Relaxed surfaces of Sr4NO (P2/m)

Miller indices refer to the conventional cell with roughly a = 6.5 Å, b = 3.8 Å, c = 7.0 Å, beta = 108.0°. A slab's termination, or an adsorbate's site, needn't be the most stable one. Unless it was free, the lattice is the bulk crystal's, which may come from another functional.

A (001) slab (2 N, 2 O and 8 Sr atoms), relaxed in r2SCAN:
12
Lattice="3.8246 0 0 0 6.5939 0 0 0 24.971" pbc="T T F"
Sr 1.912 5.529 7.719
Sr 0 2.179 7.76
N 0 0.002 9.086
O 1.912 3.305 9.154
Sr 1.912 1.074 10.604
Sr 0 4.429 10.583
Sr 1.912 3.328 14.367
Sr 0 6.566 14.388
O 1.912 1.097 15.817
N 0 4.4 15.885
Sr 0 2.223 17.211
Sr 1.912 5.467 17.252

A (10-2) slab (5 N, 5 O and 20 Sr atoms), relaxed in r2SCAN with the first 14 atoms held:
30
Lattice="3.8246 0 0 0 12.8746 0 0 0 32.1187" pbc="T T F"
Sr 0 0.491 12.355
Sr 1.912 7.193 12.787
N 0 8.854 13.458
Sr 1.912 10.515 14.129
Sr 0 4.343 14.56
O 1.912 6.038 15.173
Sr 0 7.734 15.785
Sr 1.912 1.562 16.217
N 0 3.223 16.888
Sr 1.912 4.884 17.559
Sr 0 11.586 17.99
O 1.912 0.407 18.603
Sr 0 2.102 19.215
Sr 1.912 8.805 19.647
Sr 0 2.955 7.8
O 1.912 4.528 8.614
Sr 0 6.189 8.979
Sr 1.912 0.039 9.314
N 0 1.617 9.992
Sr 1.912 3.319 10.81
Sr 0 9.97 11.126
O 1.912 11.668 11.688
N 0 10.486 20.375
Sr 1.912 12.132 21.003
Sr 0 5.915 21.323
O 1.912 7.675 21.997
Sr 0 9.239 22.65
Sr 1.912 3.151 23.179
N 0 4.871 23.518
Sr 1.912 6.28 24.379

A (102) slab (5 N, 5 O and 20 Sr atoms), relaxed in r2SCAN with the first 16 atoms held:
30
Lattice="3.8246 0 0 0 16.7749 0 0 0 30.7296" pbc="T T F"
O 1.912 3.023 12.071
Sr 1.912 0.407 12.5
Sr 0 8.594 12.965
N 0 6.046 13.388
Sr 0 3.497 13.81
Sr 1.912 11.684 14.276
O 1.912 9.068 14.704
Sr 1.912 6.452 15.132
Sr 0 14.64 15.597
N 0 12.091 16.02
Sr 0 9.543 16.443
Sr 1.912 0.955 16.908
O 1.912 15.114 17.336
Sr 1.912 12.498 17.765
Sr 0 3.911 18.23
N 0 1.362 18.653
Sr 0 12.679 8.469
Sr 1.912 16.188 9.04
O 1.912 13.782 9.601
Sr 0 2.485 10.297
N 0 16.751 10.73
Sr 0 14.181 11.382
Sr 1.912 5.61 11.639
Sr 0 15.596 19.068
Sr 1.912 7.388 19.613
O 1.912 4.211 20.007
Sr 1.912 1.759 20.379
N 0 7.242 21.392
Sr 0 4.852 21.615
Sr 1.912 7.995 22.824

A (111) slab (5 N, 5 O and 20 Sr atoms), relaxed in r2SCAN:
30
Lattice="7.6228 0 0 0.0227 8.0177 0 0 0 26.7406" pbc="T T F"
Sr 1.96 5.344 7.677
Sr 5.713 5.396 7.692
Sr 5.713 1.989 7.931
Sr 1.954 1.944 7.98
N 3.86 3.704 8.06
O 7.619 3.685 8.08
Sr 0.03 3.6 10.541
Sr 3.81 3.646 10.541
N 1.916 1.801 10.598
O 5.73 1.803 10.615
Sr 0.027 0.022 10.72
Sr 3.8 0.067 10.692
Sr 5.739 1.739 13.239
Sr 1.889 1.786 13.221
N 0 0 13.37
O 3.811 0 13.37
Sr 5.757 6.232 13.519
Sr 1.906 6.278 13.501
Sr 3.846 7.951 16.048
Sr 7.619 7.995 16.021
O 1.916 6.214 16.125
N 5.729 6.216 16.142
Sr 3.835 4.372 16.2
Sr 7.615 4.418 16.2
O 0.026 4.333 18.66
N 3.785 4.313 18.681
Sr 1.932 6.029 18.809
Sr 5.691 6.074 18.76
Sr 1.932 2.622 19.049
Sr 5.685 2.674 19.063
